Relaxed crystal structures

Ni4GeB (C2/c), relaxed in r2SCAN:
{"group": "C2/c", "cell": {"a": 6.456, "b": 9.687, "c": 4.182, "beta": 109.4}, "sites": [["Ni", "8f", 0.1116, 0.1701, 0.0647], ["Ni", "8f", 0.2171, 0.4219, 0.3511], ["Ge", "4e", 0, 0.6285, 0.25], ["B", "4e", 0, 0.9973, 0.25]]}

Ni4GeB (P21/m), relaxed in r2SCAN:
{"group": "P2_1/m", "cell": {"a": 5.872, "b": 2.969, "c": 7.116, "beta": 89.23}, "sites": [["Ni", "2e", 0.0918, 0.25, 0.7208], ["Ni", "2e", 0.506, 0.25, 0.8607], ["Ni", "2e", 0.1463, 0.25, 0.0628], ["Ni", "2e", 0.6193, 0.25, 0.3983], ["Ge", "2e", 0.2248, 0.25, 0.3785], ["B", "2e", 0.7411, 0.25, 0.1123]]}
